Relaxed structures: amorphous SiO2/HfO2 with an oxide layer of 75% La and 25% Ta

Each slab has the added oxide between SiO2 below and HfO2 above. Learned potentials melted, quenched and relaxed it. DFT then relaxed only its middle, for up to 12 steps.

A slab (Hf24La6O110Si24Ta2), relaxed in r2SCAN:
166
Lattice="10.5 0 0 0 10.5 0 0 0 30" pbc="T T F"
O 4.412 6.795 5.436
O 7.144 5.593 5.537
O 6.762 8.245 5.575
O 9.366 8.758 5.584
O 7.743 0.365 5.77
O 1.712 7.989 5.766
O 9.973 4.476 6.018
O 1.966 5.513 5.972
Si 6.051 6.814 5.951
Si 2.872 6.86 6.156
Si 7.913 9.271 6.164
O 7.751 3.126 6.315
Si 8.308 4.665 6.341
O 5.55 1.588 6.445
Si 0.274 8.526 6.404
Si 7.18 1.645 6.645
Si 0.908 4.649 6.878
O 0.64 10.018 6.895
O 3.124 0.401 6.996
O 1.903 3.441 7.401
Si 4.538 0.977 7.563
O 5.881 6.712 7.563
O 10.245 7.582 7.603
O 8.402 5.485 7.738
O 3.268 7.054 7.734
O 7.734 9.245 7.813
Si 1.796 0.036 7.866
O 4.245 4.676 7.938
O 7.498 1.3 8.223
O 0.429 5.288 8.31
Si 4.544 6.226 8.321
Si 3.195 3.532 8.412
Si 9.655 6.299 8.388
O 5.365 10.351 8.414
O 4.045 2.17 8.521
O 1.057 1.199 8.761
Si 6.973 10.341 8.772
O 2.264 9.379 8.912
O 2.452 3.396 9.888
O 4.499 6.386 9.9
O 9.311 6.72 9.872
Si 1.664 1.958 10.083
O 7.433 10.101 10.279
Si 2.355 9.717 10.547
O 2.713 0.823 10.667
O 0.392 2.292 11.004
O 5.868 8.252 10.965
Si 4.537 7.415 11.147
O 3.312 8.549 11.146
O 7.597 5.361 11.341
Si 8.734 6.522 11.361
Si 7.108 9.105 11.544
O 1.119 9.655 11.654
O 8.269 7.992 11.828
O 8.383 2.833 11.939
Si 9.901 2.389 12.271
Si 7.351 4.076 12.325
O 9.916 6.007 12.321
O 5.841 3.598 12.357
O 4.299 6.586 12.476
O 1.824 5.314 12.783
O 6.817 9.945 12.844
O 9.935 0.887 12.943
Si 0.769 10.404 13.113
La 3.853 4.278 13.21
O 10.489 3.492 13.291
Si 0.32 5.079 13.285
O 2.064 0.763 13.639
La 2.37 7.624 13.606
O 7.809 4.623 13.808
O 0.509 9.212 14.149
La 7.591 0.39 14.689
O 0.184 5.671 14.786
O 3.723 8.839 14.813
O 3.489 5.916 14.942
O 3.169 2.686 15.01
Si 2.158 1.411 15.202
Si 7.375 4.257 15.32
O 7.172 2.668 15.52
O 0.627 1.41 15.68
O 5.879 4.87 15.671
O 5.684 0.357 16.074
O 8.461 9.447 16.125
O 2.901 0.507 16.439
O 8.468 4.859 16.361
Ta 4.5 6.21 16.44
Hf 4.399 9.419 16.501
La 0.159 9.795 16.545
La 4.99 2.525 16.635
Ta 10.321 5.555 16.694
O 5.715 7.723 16.663
O 10.469 7.375 16.977
O 1.216 4.489 17.199
O 3.189 7.507 17.178
O 3.992 4.87 17.632
La 7.912 7.943 17.992
O 9.437 5.572 18.546
O 3.887 9.658 18.644
O 9.241 9.96 18.635
O 3.8 2.414 18.702
O 9.028 2.531 18.839
O 6.491 2.576 18.782
O 6.633 5.839 18.781
O 1.326 9.591 18.789
O 6.583 9.777 18.808
O 1.314 2.383 18.884
Hf 2.437 4.148 18.898
Hf 2.517 7.912 19.046
O 1.68 6.091 19.126
Hf 2.611 0.78 19.207
Hf 7.933 4.254 19.183
Hf 7.887 0.856 19.276
O 4.14 7.603 20.128
O 9.392 7.75 20.139
O 4.104 4.428 20.275
Hf 0.007 6.069 20.34
Hf 5.308 9.503 20.31
Hf 10.379 9.522 20.345
Hf 10.439 2.538 20.384
Hf 5.146 2.595 20.355
Hf 5.446 6.042 20.393
O 4.066 0.78 20.607
O 1.333 4.186 20.744
O 9.29 4.334 20.68
O 1.334 0.744 20.816
O 6.564 0.841 20.84
O 9.266 0.796 20.756
O 6.619 4.234 20.838
O 6.513 7.827 20.848
O 1.337 7.917 20.829
O 0.175 2.545 22.47
O 5.421 2.547 22.494
O 0.174 6.044 22.47
O 5.42 6.046 22.492
O 0.173 9.545 22.47
O 5.42 9.545 22.494
O 2.703 2.539 22.679
O 7.948 2.548 22.677
O 2.702 6.04 22.676
O 7.947 6.045 22.678
O 2.703 9.541 22.679
O 7.945 9.546 22.68
Hf 1.588 0.79 22.958
Hf 6.833 0.797 22.975
Hf 1.588 4.29 22.955
Hf 6.833 4.296 22.976
Hf 1.588 7.791 22.955
Hf 6.833 7.795 22.975
Hf 4.168 2.539 24.077
Hf 9.425 2.545 24.057
Hf 4.167 6.04 24.075
Hf 9.425 6.044 24.057
Hf 4.168 9.54 24.077
Hf 9.424 9.544 24.057
O 0.216 0.795 24.425
O 5.463 0.794 24.449
O 0.219 4.292 24.425
O 0.217 7.795 24.424
O 5.464 7.791 24.45
O 3.02 0.789 24.498
O 8.277 0.798 24.492
O 3.02 4.29 24.492
O 5.464 4.293 24.451
O 8.279 4.297 24.493
O 3.02 7.789 24.493
O 8.278 7.794 24.492

A slab (Hf24La6O110Si24Ta2), relaxed in r2SCAN:
166
Lattice="10.5 0 0 0 10.5 0 0 0 30" pbc="T T F"
O 4.008 6.889 5.43
O 0.987 2.714 5.568
O 1.86 5.415 5.556
O 1.375 8.033 5.614
O 0.278 0.039 5.76
O 5.607 4.732 5.8
O 6.736 7.254 5.815
Si 2.464 6.873 6.026
O 9.162 8.438 5.968
Si 5.41 6.345 6.124
O 5.872 1.86 6.151
Si 0.933 4.253 6.189
O 9.908 4.815 6.295
Si 0.179 8.973 6.267
Si 1.073 1.298 6.419
O 6.916 9.828 6.413
O 2.594 0.757 6.641
Si 6.163 3.413 6.617
O 7.766 3.491 6.636
Si 7.649 8.38 6.605
Si 6.219 0.589 7.148
Si 8.824 4.387 7.435
O 2.664 7.051 7.646
O 1.383 4.031 7.719
O 5.21 6.527 7.722
O 4.829 0.07 7.844
O 0.527 1.597 7.949
O 0.377 8.959 7.865
Si 3.307 0.58 8.096
O 5.564 3.476 8.118
O 8.032 5.595 8.115
O 7.77 8.082 8.216
O 7.292 1.156 8.26
Si 3.836 6.4 8.573
O 3.392 2.081 8.718
Si 0.557 3.048 8.698
O 9.531 3.603 8.676
O 3.46 4.846 8.696
Si 4.21 3.451 8.982
O 2.446 10.055 9.058
Si 8.034 6.81 9.152
Si 1.141 9.105 9.297
Si 6.878 0.597 9.828
O 9.474 6.713 9.842
O 4.33 7.413 9.811
O 1.414 7.597 9.922
O 6.426 9.512 9.882
O 1.107 2.944 10.189
O 6.866 6.902 10.255
Si 5.743 8.084 10.418
O 5.547 1.299 10.473
O 0.274 9.764 10.525
O 4.537 3.651 10.563
O 8.107 1.155 10.754
Si 0.276 6.781 10.77
O 0.782 5.317 11.224
Si 5.301 2.548 11.497
O 9.393 3.456 11.543
Si 0.495 3.724 11.48
Si 8.207 2.381 11.846
O 6.777 3.14 11.862
O 5.554 8.363 11.982
O 10.384 7.627 12.097
Si 0.13 9.259 12.098
O 4.336 2.341 12.746
O 1.276 3.222 12.78
O 9.368 9.982 12.776
O 1.401 9.475 13.024
O 8.518 1.851 13.333
O 3.686 7.039 13.304
Si 4.777 8.232 13.387
La 2.499 0.977 13.546
La 3.467 4.773 13.489
O 4.027 9.657 13.792
Si 9.091 0.489 14.038
O 1.605 5.406 14.608
O 10.482 1.012 14.733
O 5.706 8.19 14.733
O 5.336 4.686 14.797
La 0.08 3.721 14.981
O 8.063 10.328 15.027
La 1.448 7.586 15.14
O 8.355 4.351 15.185
O 2.084 2.234 15.422
Hf 4.232 9.242 15.85
O 2.397 10.176 15.852
Ta 6.753 4.777 15.959
O 3.437 7.514 16.334
Ta 1.062 0.938 16.566
La 7.72 8.768 16.55
O 6.804 6.49 16.676
O 10.355 6.811 16.678
O 5.593 10.015 16.963
O 10.307 10.028 17.009
O 0.16 2.691 17.11
O 6.225 3.834 17.491
La 4.913 6.647 18.275
O 1.53 0.813 18.432
Hf 10.232 6.576 18.595
O 9.023 4.78 18.69
O 9.03 8.335 18.715
O 6.485 8.446 18.694
O 3.818 8.689 18.746
O 4.038 1.311 18.797
O 6.588 1.282 18.793
O 3.955 4.531 18.779
Hf 5.263 2.904 19.019
Hf 10.358 3.207 19.041
O 9.439 1.302 19.065
O 1.071 5.112 19.149
Hf 10.463 9.93 19.129
Hf 5.341 10.125 19.066
O 1.056 8.015 19.202
O 1.451 2.886 20.245
O 6.618 6.379 20.163
Hf 2.63 1.231 20.269
Hf 7.881 1.288 20.333
Hf 2.683 4.634 20.288
Hf 7.725 8.237 20.308
Hf 2.655 8.459 20.334
O 6.688 3.225 20.39
Hf 7.883 4.882 20.392
O 3.461 6.552 20.637
O 6.692 10.043 20.624
O 1.406 10.118 20.607
O 9.194 6.569 20.747
O 3.952 2.979 20.81
O 9.204 3.127 20.805
O 9.174 9.949 20.774
O 3.976 10.101 20.818
O 8.011 1.297 22.448
O 8.015 4.799 22.445
O 8.011 8.307 22.445
O 2.761 1.294 22.459
O 2.761 4.793 22.459
O 2.757 8.301 22.459
O 0.043 4.795 22.647
O 5.289 4.798 22.645
O 5.287 8.298 22.646
O 0.043 1.298 22.65
O 5.289 1.295 22.653
O 0.04 8.299 22.652
Hf 4.176 3.046 22.939
Hf 9.428 3.046 22.93
Hf 4.174 6.547 22.94
Hf 9.43 6.547 22.928
Hf 4.172 10.047 22.942
Hf 9.426 10.05 22.933
Hf 1.512 1.294 24.045
Hf 6.766 1.296 24.035
Hf 1.511 4.793 24.043
Hf 6.765 4.798 24.03
Hf 1.51 8.296 24.046
Hf 6.764 8.298 24.031
O 2.809 3.042 24.415
O 8.059 3.048 24.401
O 2.809 6.545 24.415
O 8.062 6.55 24.398
O 2.808 10.046 24.421
O 8.06 10.05 24.408
O 0.364 3.047 24.466
O 5.62 3.05 24.461
O 0.367 6.544 24.461
O 5.621 6.549 24.459
O 0.365 10.048 24.466
O 5.619 10.045 24.464

A slab (Hf24La6O110Si24Ta2), relaxed in r2SCAN:
166
Lattice="10.5 0 0 0 10.5 0 0 0 30" pbc="T T F"
O 7.545 0.778 5.429
O 10.329 0.141 5.545
O 1.851 8.677 5.657
O 4.796 1.503 5.773
O 2.276 0.732 5.923
O 6.737 3.185 5.941
O 2.401 5.958 5.875
Si 8.825 0.057 6.158
Si 6.364 1.635 6.186
O 4.416 7.71 6.158
O 8.548 8.969 6.153
Si 2.773 7.508 6.311
Si 1.202 10.078 6.251
O 2.776 3.269 6.433
O 6.147 5.694 6.353
Si 3.366 1.736 6.54
Si 2.027 4.667 6.843
O 0.393 4.509 6.889
Si 6.69 4.343 7.054
O 9.346 6.672 7.094
Si 5.548 6.995 7.115
Si 8.456 7.984 7.419
O 8.212 4.478 7.596
O 6.854 7.806 7.627
O 8.913 0.657 7.69
Si 9.656 5.201 7.705
O 6.475 1.238 7.769
O 0.888 9.844 7.841
O 2.497 7.604 7.91
O 3.584 1.217 8.056
O 5.593 3.934 8.196
O 2.55 5.073 8.331
O 4.798 6.534 8.475
O 9.142 8.653 8.723
Si 7.773 1.135 8.752
Si 3.217 6.475 8.821
Si 0.05 9.358 9.143
O 10.115 5.268 9.252
Si 3.912 1.014 9.602
O 8.251 2.418 9.599
Si 5.29 3.743 9.809
O 4.665 10.104 9.784
O 7.317 10.49 9.81
O 0.023 0.252 10.031
O 0.684 8.165 10.029
O 4.873 2.208 10.108
O 0.72 2.966 10.439
O 4.265 4.801 10.374
O 2.941 6.975 10.362
O 2.539 0.976 10.498
O 6.237 8.07 10.455
Si 6.087 9.655 10.477
Si 0.034 4.461 10.591
Si 0.968 1.357 10.818
O 6.637 4.044 10.758
Si 1.466 7.214 11.039
Si 7.978 3.124 11.073
O 9.157 4.231 11.39
O 0.898 5.66 11.372
La 5.379 6.406 11.637
O 5.879 10.099 12.036
O 7.968 2.133 12.294
O 0.78 1.05 12.394
O 1.571 7.909 12.474
O 6.334 7.772 13.424
Si 6.428 9.431 13.421
La 2.409 10.063 13.426
O 3.866 6.845 13.538
O 7.868 9.969 13.799
La 9.276 1.207 13.945
O 2.704 4.015 13.868
La 1.778 6.014 14.011
O 5.129 9.645 14.442
O 2.951 1.411 14.633
Si 2.329 2.892 14.959
Hf 4.962 7.564 15.031
O 0.662 10.219 14.969
O 0.711 2.959 15.195
O 5.916 5.506 15.613
O 0.952 7.744 15.69
O 8.405 2.629 15.779
O 8.94 5.753 15.973
O 3.448 8.762 15.961
O 6.756 7.89 16.119
O 6.788 0.538 16.186
O 3.336 6.176 16.227
Si 0.302 9.194 16.166
O 3.087 3.258 16.388
La 4.377 0.667 16.523
O 9.284 9.379 16.611
Si 7.243 2.021 16.704
O 5.831 2.846 16.787
Ta 7.359 6.109 16.829
Hf 4.587 4.496 16.931
La 10.049 3.91 16.967
Ta 2.425 7.606 17.175
Hf 7.389 9.376 17.317
O 1.226 9.3 17.599
O 7.836 4.601 18.044
O 5.45 6.108 17.983
O 1.125 6.431 17.971
O 5.444 9.589 17.973
O 7.908 1.65 18.14
O 7.866 7.328 18.324
O 0.729 1.263 18.834
O 3.406 7.923 18.804
O 4.146 1.129 18.901
O 4.144 4.244 18.945
O 0.51 4.225 19.195
O 7.945 9.645 19.281
Hf 0.727 9.887 19.637
Hf 4.561 6.33 19.742
Hf 4.528 9.676 19.775
Hf 0.685 6.164 19.861
O 10.222 8.061 19.908
Hf 7.812 1.111 20.036
Hf 7.739 4.259 20.03
Hf 4.317 2.65 20.129
O 6.416 2.751 20.197
Hf 7.965 7.869 20.211
O 5.787 7.982 20.218
Hf 0.635 2.563 20.278
O 9.056 2.789 20.353
O 2.529 10.079 20.431
O 9.196 5.776 20.546
O 6.004 0.27 20.645
O 6.206 5.493 20.608
O 2.573 5.949 20.558
O 9.692 0.35 20.65
O 2.516 2.535 20.838
O 0.786 4.115 22.211
O 4.287 4.115 22.208
O 7.79 4.117 22.206
O 0.779 9.366 22.204
O 4.288 9.365 22.204
O 7.798 9.367 22.204
O 0.786 1.393 22.398
O 4.288 1.39 22.399
O 7.789 1.393 22.395
O 0.785 6.641 22.4
O 4.286 6.64 22.401
O 7.787 6.643 22.395
Hf 2.535 0.279 22.687
Hf 6.04 0.278 22.685
Hf 9.537 0.274 22.689
Hf 2.534 5.526 22.694
Hf 6.037 5.526 22.69
Hf 9.535 5.524 22.691
Hf 0.786 2.859 23.793
Hf 4.288 2.862 23.79
Hf 7.789 2.86 23.789
Hf 0.784 8.113 23.788
Hf 4.287 8.112 23.787
Hf 7.789 8.112 23.786
O 2.537 1.713 24.214
O 6.038 1.713 24.213
O 9.537 1.709 24.216
O 2.537 4.155 24.166
O 6.039 4.154 24.161
O 9.533 4.152 24.165
O 2.535 6.966 24.215
O 6.037 6.965 24.214
O 9.534 6.961 24.216
O 2.533 9.405 24.155
O 6.04 9.405 24.155
O 9.538 9.404 24.166

A slab (Hf24La6O110Si24Ta2), relaxed in r2SCAN:
166
Lattice="10.5 0 0 0 10.5 0 0 0 30" pbc="T T F"
O 3.939 5.173 5.521
O 6.318 6.711 5.498
O 8.316 8.392 5.677
O 9.181 1.003 5.818
O 1.421 1.264 5.752
O 1.202 4.577 5.816
O 3.978 0.631 5.953
O 8.992 4.563 6.015
O 10.44 6.802 6.024
O 5.67 9.144 5.985
O 0.269 9.429 5.953
O 6.534 1.057 6.177
Si 5.37 5.598 6.19
Si 0.126 0.5 6.336
O 6.305 4.277 6.346
Si 6.825 8.054 6.259
Si 2.709 4.539 6.409
Si 9.786 8.22 6.383
Si 10.389 5.257 6.497
Si 5.329 0.082 6.627
Si 2.78 1.459 6.621
O 3.137 3.019 6.706
Si 7.97 1.132 6.9
Si 7.769 4.099 7.005
O 8.038 2.604 7.535
O 4.993 6.322 7.59
O 2.613 5.385 7.793
O 0.086 0.824 7.948
O 7.034 8.044 7.888
O 9.595 8.329 7.998
O 8.042 10.459 8.011
O 2.591 0.856 8.122
O 10.423 5.112 8.132
O 5.168 0.045 8.25
O 7.86 4.992 8.354
Si 3.793 6.082 8.634
Si 8.206 8.943 8.577
Si 1.27 0.757 9.049
Si 9.235 4.966 9.224
O 3.331 7.472 9.298
O 1.144 9.864 9.829
Si 5.003 0.284 9.866
O 4.324 5.143 9.881
O 1.351 1.966 10.124
O 9.39 3.657 10.145
O 9.097 6.241 10.225
O 8.266 8.974 10.164
O 3.871 1.331 10.384
O 6.394 0.794 10.52
O 4.57 9.379 10.593
Si 3.644 8.075 10.765
O 6.607 5.827 11.068
Si 2.526 1.728 11.221
Si 5.045 5.527 11.291
Si 1.252 9.568 11.419
Si 8.124 6.142 11.531
O 2.255 8.318 11.548
O 4.407 6.993 11.723
Si 8.693 9 11.725
Si 9.274 3.436 11.769
Si 7.054 1.054 12.002
O 8.116 2.295 11.986
O 10.292 9.233 11.99
O 2.036 0.37 12.061
O 2.877 2.867 12.244
O 8.264 7.548 12.324
O 8.623 4.867 12.384
O 7.913 10.216 12.402
O 4.802 4.538 12.539
O 0.089 3.279 12.594
O 6.014 1.361 13.169
Si 3.554 3.802 13.421
O 2.622 5.007 13.924
La 3.825 0.362 14.11
O 2.826 8.755 14.372
La 10.494 4.847 14.513
La 4.086 6.933 14.507
O 3.958 2.767 14.596
O 5.659 9.329 14.566
O 1.655 0.87 15.021
La 7.312 2.506 15.025
O 7.99 4.892 15.147
O 9.56 2.46 15.186
O 0.011 6.966 15.173
O 5.056 4.882 15.529
La 1.081 8.647 15.899
Ta 0.545 1.763 16.145
O 1.224 3.596 16.217
O 6.127 7.441 16.235
Hf 6.654 5.483 16.406
Ta 6.007 9.438 16.352
O 4.396 0.05 16.46
O 10.091 0.084 16.527
O 7.342 0.299 16.49
O 2.95 6.809 16.597
La 3.432 3.799 16.915
O 7.197 3.387 17.203
O 1.893 1.49 17.778
Hf 8.873 0.001 18.105
O 9.787 2.104 18.148
O 7.613 8.812 18.119
O 4.845 5.595 18.197
O 10.149 8.744 18.249
O 4.997 8.986 18.218
O 2.391 9.078 18.184
O 4.619 2.058 18.269
O 10.018 5.503 18.33
O 7.538 5.706 18.288
Hf 3.659 7.327 18.343
Hf 3.544 0.324 18.433
Hf 8.704 3.846 18.487
Hf 8.827 7.237 18.802
O 1.952 3.766 19.294
O 7.253 0.503 19.433
Hf 0.887 1.995 19.608
O 2.089 6.977 19.565
Hf 1.014 9.042 19.745
Hf 5.936 2.118 19.763
Hf 0.903 5.348 19.806
Hf 6.042 5.499 19.814
Hf 6.286 9.079 19.798
O 7.334 3.666 19.888
O 10.063 0.167 19.985
O 2.105 0.345 20.012
O 4.811 0.234 20.198
O 10.047 3.697 20.246
O 4.843 7.302 20.212
O 7.388 7.341 20.189
O 4.867 3.839 20.317
O 10.147 7.276 20.312
O 0.727 2.007 21.884
O 5.977 2.007 21.886
O 0.728 5.516 21.882
O 5.978 5.512 21.886
O 0.729 9.014 21.883
O 5.978 9.013 21.885
O 3.45 2.017 22.079
O 8.699 2.018 22.079
O 3.45 5.516 22.08
O 8.699 5.516 22.078
O 3.45 9.015 22.078
O 8.701 9.015 22.079
Hf 4.566 0.266 22.369
Hf 9.816 0.266 22.367
Hf 4.564 3.767 22.372
Hf 9.813 3.768 22.368
Hf 4.565 7.267 22.369
Hf 9.816 7.266 22.366
Hf 1.979 2.013 23.468
Hf 7.23 2.014 23.47
Hf 1.979 5.515 23.468
Hf 7.23 5.515 23.47
Hf 1.979 9.015 23.468
Hf 7.231 9.014 23.469
O 0.686 0.266 23.84
O 5.937 0.267 23.841
O 0.687 3.767 23.838
O 5.937 3.765 23.843
O 0.686 7.267 23.84
O 5.937 7.269 23.841
O 3.127 0.265 23.892
O 8.378 0.265 23.892
O 3.127 3.765 23.896
O 8.378 3.767 23.895
O 3.127 7.265 23.893
O 8.379 7.264 23.894

A slab (Hf24La6O110Si24Ta2), relaxed in r2SCAN:
166
Lattice="10.5 0 0 0 10.5 0 0 0 30" pbc="T T F"
O 1.486 5.811 5.327
O 1.448 0.438 5.621
O 2.027 2.975 5.583
O 0.643 8.482 5.684
O 9.312 0.175 6.002
O 3.98 1.221 5.998
Si 1.259 4.335 6.04
O 10.128 4.132 6.08
O 6.756 0.891 6.164
Si 1.515 7.2 6.236
O 5.111 9.277 6.245
Si 0.287 9.986 6.243
Si 2.407 1.551 6.317
O 3.102 7.544 6.45
Si 5.26 0.381 6.569
Si 8.188 0.898 6.976
Si 4.492 8.036 7.128
O 8.543 2.497 7.303
Si 9.067 4.085 7.335
O 7.865 5.227 7.257
O 5.612 6.841 7.324
O 1.867 4.511 7.543
O 0.76 6.857 7.642
O 2.063 1.444 7.947
O 0.387 9.993 7.866
Si 6.961 6.324 8.122
O 5.217 0.581 8.17
O 8.077 10.421 8.321
Si 0.943 5.465 8.463
O 10.018 4.666 8.586
O 7.754 7.709 8.555
O 4.125 8.691 8.585
Si 0.948 0.635 8.867
O 10.369 1.849 9.215
Si 7.761 9.178 9.3
Si 4.861 9.972 9.278
O 6.788 5.457 9.557
O 1.607 5.511 9.915
O 6.273 9.443 9.925
O 3.79 0.114 10.283
O 8.227 3.228 10.283
O 1.004 10.363 10.279
O 8.961 9.298 10.393
Si 9.675 2.516 10.535
Si 7.325 4.521 10.81
Si 10.11 10.162 11.132
O 0.152 3.604 11.225
Si 1.019 4.983 11.333
O 9.54 1.185 11.542
O 6.083 3.938 11.697
Si 3.545 0.568 11.816
O 0.137 6.246 11.81
O 2.745 1.984 11.9
O 8.242 5.289 11.901
O 2.241 4.612 12.324
O 5.054 0.623 12.428
O 0.081 9.416 12.457
O 2.661 9.982 12.62
Si 9.272 6.295 12.688
O 8.46 7.7 12.714
Si 2.633 3.169 13.045
Si 5.628 3.961 13.272
O 4.952 8.685 13.426
O 4.169 3.35 13.516
Si 1.359 9.491 13.479
O 7.284 9.927 13.566
Si 5.628 10.112 13.58
O 5.683 5.412 13.95
Si 8.077 8.53 14.06
O 6.578 2.99 14.242
O 9.647 5.885 14.191
O 1.749 8.132 14.244
O 1.755 2.884 14.328
O 1.017 0.183 14.516
La 9.315 1.022 14.546
La 3.909 7.032 14.492
O 5.322 0.475 14.942
O 9.347 9.069 14.868
O 7.154 7.6 15.021
O 9.33 3.009 15.405
La 7.821 5.043 15.395
La 2.952 0.459 15.93
Ta 6.085 2.078 15.964
O 4.673 8.331 16.162
La 0.723 3.908 16.322
La 0.229 7.655 16.378
O 7.525 1.09 16.583
O 2.039 5.913 16.743
O 4.523 2.095 16.94
Ta 6.388 7.981 16.874
O 6.938 3.466 17
O 9.316 5.778 17.087
O 1.846 9.37 17.107
O 1.812 1.955 17.178
O 7.887 9.051 17.212
O 6.666 6.195 17.333
Hf 7.941 2.219 18.465
O 9.347 3.722 18.648
O 5.897 8.576 18.644
O 1.428 4.005 18.695
O 1.039 7.455 18.673
O 9.205 0.535 18.784
Hf 2.85 2.426 18.798
O 3.936 4.212 18.784
Hf 8.066 5.493 18.841
Hf 2.421 5.803 18.803
O 3.54 0.392 18.853
O 3.669 7.428 18.883
Hf 2.504 9.068 18.942
O 6.637 0.837 19.25
O 8.704 7.508 19.161
Hf 7.773 9.458 19.251
O 6.945 3.636 19.553
O 6.38 6.014 20.036
O 1.32 2.033 20.188
Hf 0.072 3.912 20.295
Hf 5.217 4.258 20.334
Hf 10.352 7.461 20.323
O 1.062 9.389 20.275
Hf 5.047 0.336 20.357
Hf 10.407 0.584 20.405
Hf 5.158 7.577 20.352
O 1.131 5.752 20.464
O 4.256 2.289 20.649
O 9.152 5.557 20.677
O 9.229 2.275 20.846
O 3.8 9.219 20.802
O 6.4 9.267 20.837
O 9.136 9.344 20.844
O 3.932 5.818 20.863
O 5.064 0.511 22.47
O 10.311 0.52 22.458
O 5.068 4.013 22.468
O 10.313 4.018 22.462
O 5.068 7.505 22.473
O 10.315 7.515 22.463
O 2.537 0.506 22.654
O 7.783 0.521 22.662
O 2.538 4.005 22.656
O 7.786 4.023 22.667
O 2.542 7.504 22.661
O 7.786 7.517 22.665
Hf 3.654 2.257 22.948
Hf 8.899 2.27 22.947
Hf 8.899 9.27 22.945
Hf 3.656 5.754 22.951
Hf 8.901 5.769 22.951
Hf 3.654 9.257 22.953
Hf 1.064 0.508 24.042
Hf 1.065 4.006 24.046
Hf 1.066 7.506 24.047
Hf 6.315 0.516 24.056
Hf 6.315 4.016 24.058
Hf 6.317 7.513 24.06
O 5.021 2.265 24.425
O 10.271 2.266 24.418
O 5.018 5.757 24.433
O 10.269 5.764 24.424
O 5.018 9.263 24.431
O 10.268 9.27 24.416
O 2.213 2.255 24.469
O 7.464 2.267 24.478
O 2.21 5.753 24.47
O 7.463 5.769 24.484
O 2.209 9.256 24.47
O 7.461 9.267 24.475
